Relaxed structures: P63/mmc RhTe(10-10) on Fddd TiSi2(111)

4 cells of RhTe(10-10) on 4 of TiSi2(111), with [2-423] along [1-21]; the film is strained by +3.0% and −4.2% in the plane and +1.3% along its normal. The learned potential PET-MAD placed the film on the substrate, for up to three pairs of terminations. DFT then relaxed up to 6 Å on each side of the interface, with the rest of the substrate held and the rest of the film rigid, and the same atoms of each slab alone.

The strained slab of P63/mmc RhTe(10-10) alone (32 Rh and 32 Te atoms), relaxed in r2SCAN+rVV10:
64
Lattice="8.3134 -4.729 0 2.399 9.4581 0 0 0 25.92" pbc="T T F"
Te 3.676 -0.675 6.606
Te 9.032 1.69 6.606
Te 2.197 2.872 6.606
Te 7.553 5.237 6.606
Rh 5.699 -1.873 7.891
Rh 8.488 -0.659 7.892
Rh 1.653 0.523 7.892
Rh 4.22 1.674 7.891
Rh 7.009 2.887 7.892
Rh 9.576 4.039 7.891
Rh 2.741 5.221 7.891
Rh 5.531 6.434 7.892
Te 7.833 -3.039 8.871
Te 6.354 0.508 8.871
Te 4.875 4.054 8.871
Te 3.397 7.601 8.871
Te 4.416 -2.447 10.073
Te 2.937 1.099 10.073
Te 8.293 3.464 10.073
Te 1.458 4.646 10.073
Rh 6.495 -3.629 11.212
Rh 2.335 -1.266 11.21
Rh 5.016 -0.082 11.212
Rh 7.691 1.099 11.21
Rh 0.857 2.281 11.21
Rh 3.538 3.465 11.212
Rh 6.213 4.645 11.21
Rh 2.059 7.011 11.212
Te 7.094 -1.265 12.41
Te 0.259 -0.083 12.41
Te 5.615 2.282 12.41
Te 4.136 5.829 12.41
Te 3.677 -0.675 13.506
Te 9.033 1.689 13.506
Te 2.198 2.872 13.506
Te 7.554 5.236 13.506
Rh 5.75 -1.857 14.732
Rh 8.434 -0.679 14.731
Rh 1.599 0.503 14.731
Rh 4.272 1.69 14.732
Rh 6.956 2.868 14.731
Rh 9.628 4.054 14.732
Rh 2.793 5.237 14.732
Rh 5.477 6.414 14.731
Te 7.834 -3.04 15.861
Te 6.356 0.506 15.861
Te 4.877 4.053 15.861
Te 3.398 7.6 15.861
Te 4.415 -2.451 17.078
Te 2.937 1.096 17.078
Te 8.293 3.46 17.078
Te 1.458 4.643 17.078
Rh 6.563 -3.614 18.08
Rh 5.085 -0.067 18.08
Rh 7.623 1.071 18.083
Rh 0.788 2.254 18.083
Rh 3.606 3.48 18.08
Rh 6.144 4.618 18.083
Rh 2.127 7.027 18.08
Rh 4.666 8.165 18.083
Te 7.093 -1.27 19.375
Te 0.258 -0.088 19.375
Te 5.614 2.277 19.375
Te 4.136 5.824 19.375
